Relaxed point defects in TiV3C (Pnma)

Each is one defect in a periodic cell, named by the atoms that it adds and removes. Nearby atoms may have rearranged, and its site needn't be the most stable one. Unless it was free, the lattice is the bulk crystal's, which may come from another functional.

One interstitial Br atom (BrC8Ti8V24), relaxed in r2SCAN with the lattice free:
41
Lattice="0 -6.1254 0 -7.7986 -6.1254 -0.0737 -0.0989 9.188 -10.4371" pbc="T T T"
Ti -6.38 3.828 -10.262
Ti -6.357 0.765 -10.21
V -3.486 0.765 -9.706
V -3.495 3.828 -9.711
C -4.956 -0.774 -9.153
C -4.956 2.303 -9.153
V -1.191 0.765 -8.293
V -1.188 3.828 -8.286
V -7.002 -3.826 -8.142
V -7.002 -0.77 -8.142
V -3.098 -0.774 -7.753
V -3.098 2.304 -7.753
V -5.053 -2.298 -7.607
V -5.045 0.765 -7.606
C -1.117 -0.757 -6.716
C -1.117 2.287 -6.716
V -7.411 -5.361 -6.254
V -7.464 -2.298 -6.335
Ti -2.477 -2.298 -5.58
Ti -2.503 0.765 -5.623
Ti -5.116 -3.978 -5.238
Ti -5.116 -0.618 -5.238
V -0.427 -0.659 -4.529
V -0.427 2.188 -4.529
Br -6.566 -2.298 -4.106
C -6.727 -5.361 -3.943
V -2.786 -3.899 -3.049
V -2.786 -0.697 -3.049
V -4.722 -5.361 -2.859
V -4.588 -2.298 -2.806
V -1.064 -2.298 -2.714
V -0.849 0.765 -2.55
V -6.697 -6.877 -2.248
V -6.697 -3.844 -2.248
C -2.836 -2.298 -1.463
C -2.798 -5.361 -1.437
C -7.691 -8.423 -1.206
V -4.242 -6.882 -0.901
V -4.242 -3.839 -0.901
Ti -1.302 -3.779 -0.391
Ti -1.302 -0.817 -0.391
